Relaxed structures: Pnma P2O5(100) on Fm-3m Xe(110)

3 cells of P2O5(100) on 4 of Xe(110), with [011] along [1-10]; the film is strained by +2.2% and −0.4% in the plane and −0.8% along its normal. The learned potential PET-MAD placed the film on the substrate, for up to three pairs of terminations. DFT then relaxed up to 6 Å on each side of the interface, with the rest of the substrate held and the rest of the film rigid, and the same atoms of each slab alone.

The interface (120 O, 48 P and 36 Xe atoms), relaxed in r2SCAN+rVV10:
204
Lattice="8.6563 0 0 0 12.2419 0 0 0 53.76" pbc="T T F"
Xe 4.308 0.002 7.267
Xe 8.636 0.002 7.267
Xe 4.308 6.123 7.267
Xe 8.636 6.123 7.267
Xe 2.14 3.061 9.525
Xe 6.468 3.061 9.525
Xe 2.14 9.182 9.525
Xe 6.468 9.182 9.525
Xe 4.302 6.117 11.735
Xe 8.63 6.117 11.735
Xe 4.302 12.238 11.735
Xe 8.63 12.238 11.735
Xe 2.164 3.061 13.957
Xe 6.492 3.061 13.957
Xe 2.164 9.181 13.957
Xe 6.492 9.181 13.957
Xe 0 0 16.121
Xe 4.328 0 16.121
Xe 0 6.121 16.121
Xe 4.328 6.121 16.121
Xe 2.164 3.061 18.285
Xe 6.492 3.061 18.285
Xe 2.164 9.181 18.285
Xe 6.492 9.181 18.285
Xe 4.344 0.03 20.486
Xe 4.34 6.111 20.521
Xe 8.652 0.065 20.568
Xe 0.047 6.07 20.552
Xe 6.59 9.108 22.667
Xe 2.163 9.243 22.655
Xe 6.517 3.129 22.833
Xe 2.192 3.033 22.881
Xe 4.592 12.072 24.794
Xe 4.168 6.366 24.938
Xe 8.584 6.114 25.251
Xe 0.19 12.15 25.328
O 2.899 0.931 27.608
O 5.824 4.949 27.572
O 0.049 9.057 27.563
P 3.446 0.534 28.878
P 6.35 4.593 28.862
P 0.573 8.687 28.85
O 4.95 0.995 29.136
O 6.412 3.026 29.143
O 7.846 5.074 29.127
O 0.63 7.116 29.122
O 2.072 9.159 29.12
O 3.505 11.201 29.124
O 0.69 2.473 29.276
O 3.578 6.556 29.257
O 6.459 10.647 29.261
P 5.726 1.976 30.109
O 5.584 5.14 30.15
P 8.614 6.064 30.097
O 8.463 9.225 30.143
P 2.836 10.144 30.098
O 2.695 1.059 30.183
P 1.413 1.964 30.416
O 1.213 5.172 30.447
P 4.303 6.043 30.393
O 4.096 9.253 30.44
P 7.185 10.127 30.395
O 6.978 1.078 30.457
O 4.945 2.536 31.189
O 7.83 6.62 31.177
O 2.053 10.694 31.181
O 0.611 0.981 31.373
O 2.068 3.051 31.373
O 3.502 5.062 31.355
O 4.957 7.127 31.355
O 6.386 9.14 31.351
O 7.846 11.199 31.366
P 7.795 0.504 31.67
P 2.026 4.6 31.664
P 4.91 8.675 31.655
O 7.808 3.553 32.003
O 2.036 7.637 32.001
O 4.922 11.717 32.001
O 7.362 0.805 33.027
O 1.595 4.911 33.02
O 4.477 8.979 33.011
P 7.4 3.859 33.366
P 1.629 7.939 33.366
P 4.515 12.02 33.366
O 4.48 1.328 33.673
O 5.929 3.4 33.708
O 7.366 5.408 33.673
O 0.158 7.481 33.708
O 1.595 9.489 33.673
O 3.043 11.562 33.708
O 1.624 1.784 33.822
O 4.51 5.864 33.822
O 7.395 9.945 33.822
O 8.247 3.267 34.549
O 2.476 7.347 34.549
O 5.362 11.428 34.549
P 5.174 2.367 34.642
P 8.059 6.448 34.642
P 2.288 10.528 34.642
P 0.846 2.366 34.888
P 3.731 6.447 34.888
P 6.617 10.528 34.888
O 3.919 3.267 34.981
O 6.804 7.348 34.981
O 1.033 11.428 34.981
O 5.953 1.784 35.706
O 0.183 5.865 35.706
O 3.068 9.945 35.706
O 1.598 3.402 35.822
O 4.483 7.482 35.822
O 7.369 11.563 35.822
O 0.153 1.326 35.854
O 3.039 5.407 35.854
O 5.924 9.487 35.854
P 3.068 3.858 36.155
P 5.954 7.938 36.155
P 0.183 12.019 36.155
O 3.059 0.799 36.503
O 5.945 4.88 36.503
O 0.174 8.961 36.503
O 3.476 3.552 37.517
O 6.362 7.633 37.517
O 0.591 11.713 37.517
P 3.466 0.48 37.862
P 6.351 4.561 37.862
P 0.58 8.641 37.862
O 4.936 0.937 38.195
O 6.378 3.012 38.158
O 7.821 5.017 38.195
O 0.607 7.093 38.158
O 2.05 9.098 38.195
O 3.492 11.173 38.158
O 0.591 2.553 38.31
O 3.476 6.633 38.31
O 6.362 10.714 38.31
O 2.622 1.072 39.041
O 5.508 5.153 39.041
O 8.393 9.233 39.041
P 5.692 1.97 39.128
P 8.578 6.05 39.128
P 2.807 10.131 39.128
P 1.367 1.973 39.379
P 4.253 6.054 39.379
P 7.138 10.135 39.379
O 6.948 1.072 39.47
O 1.177 5.152 39.47
O 4.062 9.233 39.47
O 4.913 2.549 40.194
O 7.799 6.63 40.194
O 2.028 10.71 40.194
O 0.607 0.941 40.311
O 2.053 3.015 40.349
O 3.493 5.021 40.311
O 4.938 7.096 40.349
O 6.378 9.102 40.311
O 7.824 11.176 40.349
P 7.794 0.483 40.654
P 2.023 4.564 40.654
P 4.909 8.644 40.654
O 7.812 3.531 41.017
O 2.041 7.611 41.017
O 4.927 11.692 41.017
O 7.388 0.786 42.018
O 1.617 4.867 42.018
O 4.502 8.947 42.018
P 7.375 3.838 42.371
P 1.605 7.918 42.371
P 4.49 11.999 42.371
O 4.446 1.305 42.669
O 5.902 3.367 42.673
O 7.331 5.385 42.669
O 0.131 7.447 42.673
O 1.56 9.466 42.669
O 3.016 11.528 42.673
O 1.575 1.815 42.846
O 4.46 5.896 42.846
O 7.346 9.976 42.846
P 5.099 2.387 43.634
O 8.188 3.265 43.59
P 7.985 6.467 43.634
O 2.417 7.345 43.59
P 2.214 10.548 43.634
O 5.303 11.426 43.59
P 0.792 2.372 43.926
O 3.821 3.29 43.879
P 3.678 6.453 43.926
O 6.706 7.371 43.879
P 6.563 10.533 43.926
O 0.935 11.451 43.879
O 5.816 1.879 44.778
O 0.045 5.959 44.778
O 2.93 10.04 44.778
O 0.118 1.317 44.901
O 1.562 3.361 44.899
O 3.003 5.398 44.901
O 4.447 7.441 44.899
O 5.889 9.478 44.901
O 7.333 11.522 44.899
P 3.061 3.828 45.17
P 5.946 7.909 45.17
P 0.175 11.989 45.17
O 3.577 3.464 46.462
O 6.463 7.545 46.462
O 0.692 11.626 46.462

The strained slab of Pnma P2O5(100) alone (120 O and 48 P atoms), relaxed in r2SCAN+rVV10:
168
Lattice="8.6563 0 0 0 12.2419 0 0 0 32" pbc="T T F"
O 2.934 0.888 6.555
O 5.819 4.97 6.555
O 0.049 9.05 6.555
P 3.458 0.523 7.842
P 6.343 4.603 7.842
P 0.572 8.684 7.842
O 4.955 0.998 8.11
O 6.403 3.034 8.116
O 7.841 5.079 8.11
O 0.632 7.114 8.115
O 2.07 9.159 8.11
O 3.518 11.195 8.115
O 0.687 2.481 8.247
O 3.573 6.562 8.246
O 6.457 10.642 8.247
O 2.693 1.064 9.133
P 5.725 1.982 9.086
O 5.578 5.144 9.133
P 8.61 6.062 9.086
O 8.463 9.225 9.133
P 2.839 10.143 9.086
O 6.981 1.087 9.432
P 1.413 1.965 9.382
O 1.21 5.168 9.431
P 4.299 6.046 9.381
O 4.095 9.248 9.431
P 7.184 10.127 9.382
O 4.941 2.537 10.166
O 7.825 6.617 10.166
O 2.055 10.698 10.167
O 0.614 0.981 10.341
O 2.07 3.045 10.347
O 3.499 5.062 10.341
O 4.955 7.125 10.347
O 6.385 9.143 10.341
O 7.84 11.206 10.347
P 7.795 0.512 10.648
P 2.024 4.593 10.647
P 4.91 8.674 10.647
O 7.794 3.563 10.991
O 2.024 7.643 10.991
O 4.909 11.724 10.991
O 7.361 0.819 12.004
O 1.591 4.899 12.003
O 4.476 8.98 12.003
P 7.388 3.865 12.356
P 1.617 7.946 12.356
P 4.502 12.027 12.356
O 4.467 1.334 12.664
O 5.916 3.407 12.699
O 7.353 5.415 12.664
O 0.145 7.488 12.699
O 1.582 9.496 12.664
O 3.03 11.568 12.699
O 1.611 1.791 12.813
O 4.497 5.871 12.813
O 7.382 9.952 12.813
O 8.234 3.274 13.54
O 2.463 7.354 13.54
O 5.348 11.435 13.54
P 5.161 2.374 13.633
P 8.046 6.455 13.633
P 2.275 10.535 13.633
P 0.833 2.373 13.879
P 3.718 6.454 13.879
P 6.604 10.534 13.879
O 3.905 3.274 13.972
O 6.791 7.354 13.972
O 1.02 11.435 13.972
O 5.94 1.791 14.697
O 0.17 5.871 14.697
O 3.055 9.952 14.697
O 0.14 1.333 14.845
O 1.585 3.408 14.813
O 3.026 5.413 14.845
O 4.47 7.489 14.813
O 5.911 9.494 14.845
O 7.356 11.569 14.813
P 3.055 3.864 15.146
P 5.941 7.945 15.146
P 0.17 12.026 15.146
O 3.046 0.806 15.494
O 5.932 4.887 15.494
O 0.161 8.967 15.494
O 3.463 3.559 16.509
O 6.349 7.639 16.509
O 0.578 11.72 16.509
P 3.452 0.487 16.853
P 6.338 4.568 16.853
P 0.567 8.648 16.853
O 6.365 3.019 17.15
O 0.594 7.1 17.15
O 3.479 11.18 17.15
O 4.923 0.943 17.186
O 7.808 5.024 17.186
O 2.037 9.105 17.186
O 0.578 2.56 17.301
O 3.463 6.64 17.301
O 6.348 10.721 17.301
O 2.609 1.079 18.032
O 5.495 5.159 18.032
O 8.38 9.24 18.032
P 5.679 1.976 18.119
P 8.564 6.057 18.119
P 2.793 10.138 18.119
P 1.354 1.98 18.37
P 4.239 6.061 18.37
P 7.125 10.141 18.37
O 6.935 1.079 18.461
O 1.164 5.159 18.461
O 4.049 9.24 18.461
O 4.9 2.556 19.186
O 7.786 6.636 19.186
O 2.015 10.717 19.186
O 0.594 0.948 19.302
O 2.04 3.022 19.34
O 3.48 5.028 19.302
O 4.925 7.103 19.34
O 6.365 9.109 19.302
O 7.811 11.183 19.34
P 7.781 0.49 19.645
P 2.01 4.571 19.645
P 4.896 8.651 19.645
O 7.799 3.537 20.009
O 2.028 7.618 20.009
O 4.914 11.699 20.009
O 7.375 0.793 21.009
O 1.604 4.873 21.009
O 4.489 8.954 21.009
P 7.362 3.844 21.362
P 1.591 7.925 21.362
P 4.477 12.005 21.362
O 4.433 1.311 21.66
O 5.889 3.374 21.665
O 7.318 5.392 21.66
O 0.118 7.454 21.665
O 1.547 9.473 21.66
O 3.003 11.535 21.665
O 1.562 1.822 21.837
O 4.447 5.903 21.837
O 7.332 9.983 21.837
P 5.086 2.393 22.625
O 8.175 3.271 22.581
P 7.972 6.474 22.625
O 2.404 7.352 22.581
P 2.201 10.555 22.625
O 5.29 11.433 22.581
P 0.779 2.379 22.917
O 3.807 3.297 22.87
P 3.664 6.459 22.917
O 6.693 7.377 22.87
P 6.55 10.54 22.917
O 0.922 11.458 22.87
O 5.802 1.886 23.77
O 0.032 5.966 23.77
O 2.917 10.047 23.77
O 0.105 1.324 23.893
O 1.549 3.367 23.89
O 2.99 5.405 23.893
O 4.434 7.448 23.89
O 5.876 9.485 23.893
O 7.32 11.529 23.89
P 3.048 3.835 24.162
P 5.933 7.915 24.162
P 0.162 11.996 24.162
O 3.564 3.471 25.453
O 6.45 7.552 25.453
O 0.679 11.632 25.453
